Relaxed crystal structures

ScTiC2 (R-3m), relaxed in PBEsol:
{"group": "R-3m", "cell": {"a": 3.134, "c": 15.565}, "sites": [["Sc", "3a", 0, 0, 0], ["Ti", "3b", 0, 0, 0.5], ["C", "6c", 0, 0, 0.2432]]}

UScC2 (R-3m), relaxed in PBEsol:
{"group": "R-3m", "cell": {"a": 3.439, "c": 16.249}, "sites": [["Sc", "3a", 0, 0, 0], ["U", "3b", 0, 0, 0.5], ["C", "6c", 0, 0, 0.2455]]}

TaVC2 (R-3m), relaxed in PBEsol:
{"group": "R-3m", "cell": {"a": 3.049, "c": 14.744}, "sites": [["V", "3a", 0, 0, 0], ["Ta", "3b", 0, 0, 0.5], ["C", "6c", 0, 0, 0.2544]]}
